Relaxed surfaces of As2Be2O7 (P-1)

Miller indices refer to the conventional cell with roughly a = 4.6 Å, b = 4.8 Å, c = 4.6 Å, alpha = 101.7°, beta = 96.9°, gamma = 100.3°. A slab's termination, or an adsorbate's site, needn't be the most stable one. Unless it was free, the lattice is the bulk crystal's, which may come from another functional.

A (010) slab (6 As, 6 Be and 21 O atoms), relaxed in r2SCAN:
33
Lattice="4.5718 0 0 -0.5646 4.5824 0 0 0 26.8908" pbc="T T F"
O 0.081 4.249 6.801
O 2.74 1.894 6.936
Be 1.471 0.892 7.65
As 3.839 2.989 7.561
O 0.496 2.046 8.267
O 3.188 3.756 8.932
O 1.606 0.367 9.307
Be 0.676 1.606 9.798
As 2.278 4.271 10.316
O 3.787 1.244 10.486
O 1.561 2.665 10.761
O 3.614 3.581 11.525
O 1.956 0.434 11.84
As 2.898 2 12.016
Be -0.052 4.565 12.463
O 4.202 1.286 12.936
O 2.102 2.627 13.445
O 0.001 3.968 13.955
Be 4.255 0.69 14.428
As 1.305 3.255 14.875
O 2.812 0.238 15.05
O 0.589 1.674 15.366
O 2.643 2.59 16.13
O 0.416 4.011 16.405
As 1.926 0.984 16.575
Be 3.527 3.649 17.093
O 3.162 0.305 17.584
O 1.015 1.499 17.959
O 3.707 3.209 18.624
Be 2.733 4.363 19.241
As 0.364 2.266 19.33
O 1.463 3.361 19.955
O 4.122 1.006 20.09
